Relaxed crystal structures

Zr4Al3C5Bi2 (R3m), relaxed in r2SCAN:
{"group": "R3m", "cell": {"a": 3.37, "c": 67.94}, "sites": [["Zr", "3a", 0, 0, 0.7332], ["Zr", "3a", 0, 0, 0.6089], ["Zr", "3a", 0, 0, 0.4375], ["Zr", "3a", 0, 0, 0.2379], ["Al", "3a", 0, 0, 0.3377], ["Al", "3a", 0, 0, 0.0338], ["Al", "3a", 0, 0, 0.9749], ["C", "3a", 0, 0, 0.0044], ["C", "3a", 0, 0, 0.3772], ["C", "3a", 0, 0, 0.2982], ["C", "3a", 0, 0, 0.0862], ["C", "3a", 0, 0, 0.9225], ["Bi", "3a", 0, 0, 0.8081], ["Bi", "3a", 0, 0, 0.534]]}

Zr4Al3Pb2C5 (R3m), relaxed in r2SCAN:
{"group": "R3m", "cell": {"a": 3.355, "c": 67.22}, "sites": [["Zr", "3a", 0, 0, 0.7332], ["Zr", "3a", 0, 0, 0.6071], ["Zr", "3a", 0, 0, 0.438], ["Zr", "3a", 0, 0, 0.2356], ["Al", "3a", 0, 0, 0.3369], ["Al", "3a", 0, 0, 0.0333], ["Al", "3a", 0, 0, 0.9737], ["C", "3a", 0, 0, 0.0035], ["C", "3a", 0, 0, 0.3768], ["C", "3a", 0, 0, 0.2968], ["C", "3a", 0, 0, 0.0865], ["C", "3a", 0, 0, 0.9205], ["Pb", "3a", 0, 0, 0.811], ["Pb", "3a", 0, 0, 0.5292]]}

NaZr4Al3C5Bi2 (P-6m2), relaxed in r2SCAN:
{"group": "P-6m2", "cell": {"a": 3.397, "c": 23.653}, "sites": [["C", "1a", 0, 0, 0], ["Al", "1c", "1/3", "2/3", 0], ["Al", "2g", 0, 0, 0.0843], ["C", "2h", "1/3", "2/3", 0.1128], ["Zr", "2i", "2/3", "1/3", 0.178], ["C", "2g", 0, 0, 0.2345], ["Zr", "2h", "1/3", "2/3", 0.2847], ["Bi", "2i", "2/3", "1/3", 0.3896], ["Na", "1b", 0, 0, 0.5]]}

NaZr4Al3C5Sb2 (P-6m2), relaxed in r2SCAN:
{"group": "P-6m2", "cell": {"a": 3.38, "c": 23.328}, "sites": [["C", "1a", 0, 0, 0], ["Al", "1c", "1/3", "2/3", 0], ["Al", "2g", 0, 0, 0.0857], ["C", "2h", "1/3", "2/3", 0.1147], ["Zr", "2i", "2/3", "1/3", 0.181], ["C", "2g", 0, 0, 0.2381], ["Zr", "2h", "1/3", "2/3", 0.2901], ["Sb", "2i", "2/3", "1/3", 0.3909], ["Na", "1b", 0, 0, 0.5]]}

NaZr7Al6C10Bi2 (P-3m1), relaxed in r2SCAN:
{"group": "P-3m1", "cell": {"a": 3.374, "c": 37.476}, "sites": [["Zr", "1a", 0, 0, 0], ["C", "2d", "1/3", "2/3", 0.0369], ["Zr", "2d", "1/3", "2/3", 0.9299], ["C", "2c", 0, 0, 0.1121], ["Al", "2d", "1/3", "2/3", 0.1303], ["Al", "2c", 0, 0, 0.1836], ["C", "2d", "1/3", "2/3", 0.1837], ["Al", "2d", "1/3", "2/3", 0.2371], ["C", "2c", 0, 0, 0.2552], ["Zr", "2d", "1/3", "2/3", 0.7035], ["C", "2d", "1/3", "2/3", 0.3322], ["Zr", "2c", 0, 0, 0.3641], ["Bi", "2d", "1/3", "2/3", 0.5694], ["Na", "1b", 0, 0, 0.5]]}

Zr4InAl3C5Bi2 (P-6m2), relaxed in r2SCAN:
{"group": "P-6m2", "cell": {"a": 3.371, "c": 25.14}, "sites": [["C", "1a", 0, 0, 0], ["Al", "1c", "1/3", "2/3", 0], ["Al", "2g", 0, 0, 0.0796], ["C", "2h", "1/3", "2/3", 0.1066], ["Zr", "2i", "2/3", "1/3", 0.1681], ["C", "2g", 0, 0, 0.2212], ["Zr", "2h", "1/3", "2/3", 0.2694], ["Bi", "2i", "2/3", "1/3", 0.3701], ["In", "1b", 0, 0, 0.5]]}

Zr4CdAl3C5Bi2 (P-6m2), relaxed in r2SCAN:
{"group": "P-6m2", "cell": {"a": 3.364, "c": 25.342}, "sites": [["C", "1a", 0, 0, 0], ["Al", "1c", "1/3", "2/3", 0], ["Al", "2g", 0, 0, 0.079], ["C", "2h", "1/3", "2/3", 0.1059], ["Zr", "2i", "2/3", "1/3", 0.1669], ["C", "2g", 0, 0, 0.2195], ["Zr", "2h", "1/3", "2/3", 0.2677], ["Bi", "2i", "2/3", "1/3", 0.3679], ["Cd", "1b", 0, 0, 0.5]]}

MgZr4Al3C5Bi2 (P-6m2), relaxed in r2SCAN:
{"group": "P-6m2", "cell": {"a": 3.365, "c": 25.086}, "sites": [["C", "1a", 0, 0, 0], ["Al", "1c", "1/3", "2/3", 0], ["Al", "2g", 0, 0, 0.0798], ["C", "2h", "1/3", "2/3", 0.107], ["Zr", "2i", "2/3", "1/3", 0.1686], ["C", "2g", 0, 0, 0.2218], ["Zr", "2h", "1/3", "2/3", 0.2703], ["Bi", "2i", "2/3", "1/3", 0.3716], ["Mg", "1b", 0, 0, 0.5]]}

NaHf5Zr4Al6C12Bi2 (P-3m1), relaxed in r2SCAN:
{"group": "P-3m1", "cell": {"a": 3.349, "c": 42.75}, "sites": [["Hf", "1a", 0, 0, 0], ["C", "2d", "1/3", "2/3", 0.0312], ["Hf", "2d", "1/3", "2/3", 0.939], ["C", "2c", 0, 0, 0.0939], ["Hf", "2d", "1/3", "2/3", 0.1221], ["C", "2d", "1/3", "2/3", 0.842], ["Al", "2c", 0, 0, 0.1748], ["Al", "2d", "1/3", "2/3", 0.7774], ["C", "2c", 0, 0, 0.2216], ["Al", "2c", 0, 0, 0.2687], ["C", "2d", "1/3", "2/3", 0.7158], ["Zr", "2d", "1/3", "2/3", 0.3208], ["C", "2c", 0, 0, 0.3521], ["Zr", "2d", "1/3", "2/3", 0.6197], ["Bi", "2d", "1/3", "2/3", 0.4389], ["Na", "1b", 0, 0, 0.5]]}

NaHf3Zr6Al6C12Bi2 (P-3m1), relaxed in r2SCAN:
{"group": "P-3m1", "cell": {"a": 3.356, "c": 42.836}, "sites": [["Hf", "1a", 0, 0, 0], ["C", "2d", "1/3", "2/3", 0.0311], ["Hf", "2d", "1/3", "2/3", 0.9391], ["C", "2c", 0, 0, 0.0933], ["Zr", "2d", "1/3", "2/3", 0.1225], ["C", "2d", "1/3", "2/3", 0.8412], ["Al", "2c", 0, 0, 0.1755], ["Al", "2d", "1/3", "2/3", 0.7767], ["C", "2c", 0, 0, 0.2222], ["Al", "2c", 0, 0, 0.2691], ["C", "2d", "1/3", "2/3", 0.7156], ["Zr", "2d", "1/3", "2/3", 0.3211], ["C", "2c", 0, 0, 0.3521], ["Zr", "2d", "1/3", "2/3", 0.6198], ["Bi", "2d", "1/3", "2/3", 0.4389], ["Na", "1b", 0, 0, 0.5]]}

NaHf3Zr6Al6C12Bi2 (R-3m), relaxed in r2SCAN:
{"group": "R-3m", "cell": {"a": 3.361, "c": 128.068}, "sites": [["Hf", "3a", 0, 0, 0], ["C", "6c", 0, 0, 0.3438], ["Zr", "6c", 0, 0, 0.687], ["C", "6c", 0, 0, 0.0326], ["Al", "6c", 0, 0, 0.3713], ["Al", "6c", 0, 0, 0.0536], ["C", "6c", 0, 0, 0.3869], ["Al", "6c", 0, 0, 0.4026], ["C", "6c", 0, 0, 0.0746], ["Zr", "6c", 0, 0, 0.7535], ["C", "6c", 0, 0, 0.4301], ["Hf", "6c", 0, 0, 0.107], ["C", "6c", 0, 0, 0.7845], ["Zr", "6c", 0, 0, 0.4603], ["Bi", "6c", 0, 0, 0.1464], ["Na", "3b", 0, 0, 0.5]]}
